Triclinic FrCsBr2Cl2 from first principles

This crystal was built from FrBrCl (C2/m; itself a constructed crystal) by replacing 50% of the Fr by Cs in an ordered pattern.

The geometry is from PBEsol (our DFT code, 480 eV cutoff) under symmetry constraints. Values from the hybrid HSE06 (our DFT code) and the machine-learned potential PET-MAD-S 1.6 follow a separate relaxation.

Computing times, on virtual CPUs of a shared Intel Xeon server
Method | k-points | One run
PBEsol (our DFT code) | 4×4×3 | 3.2 min on 1 CPU
r2SCAN (our DFT code) | 4×4×3 | 68 s on 2 CPUs
B3PW91 (VASP) | 2×2×2 | not given
HSE06 (our DFT code) | 3×3×2 | 2.8 min on 2 CPUs
PET-MAD-S 1.6 | n/a | under 1 s on 1 CPU
One run is the wall time to compute the 12-atom cell from scratch, at fixed geometry with those k-points, plus any analysis of its bands, orbitals and charges, which differs between methods. Semilocal runs correct the energies, forces and stresses of HSE06 (our DFT code) for a coarse k-mesh, and a single run's time leaves them out.

The relaxed crystal lies within 0.1 Å of the higher symmetry Cmmm. In a test of crystals so near a higher symmetry, about one in twenty had stopped over 1 meV per atom short of its minimum. The formation energy's elemental references include the Br2 molecule. The HSE06 k-mesh is coarse, which can put its gap about 0.05 eV off.

The crystal is triclinic (P-1). Its primitive cell in extended XYZ format, in Å:
12
Lattice="-0.9525 4.7956 4.7001 0.9525 4.7956 -4.7 -10.9496 -2.3978 0.2095" pbc="T T T"
Cl -4.395 2.397 1.545
Cl -4.394 7.194 1.546
Cl -6.556 0 -1.336
Cl -6.555 4.796 -1.336
Br -1.677 2.398 2.103
Br -1.675 7.193 2.103
Br -9.274 0 -1.894
Br -9.272 4.796 -1.893
Fr -7.8 2.398 0.858
Fr -3.149 4.796 -0.648
Cs -6.764 2.398 -3.825
Cs -4.186 4.795 4.034

Band gap (eV): PBEsol gives 2.55, HSE06 gives 3.76
Formation energy (eV/atom): PBEsol gives −1.447, HSE06 gives −1.432, PET-MAD-S 1.6 gives −1.649
Volume per atom (Å³): PBEsol gives 40.97, HSE06 gives 45.22, PET-MAD-S 1.6 gives 41.33
Mean static permittivity: PBEsol gives 8.7

In PBEsol the gap is direct in this ordered cell; the valence edge is mainly Cl p; the conduction edge is mainly Br p.

At 0 K, PBEsol finds no imaginary vibration at the zone centre, though r2SCAN in our DFT code finds a vibration that is very soft or unstable.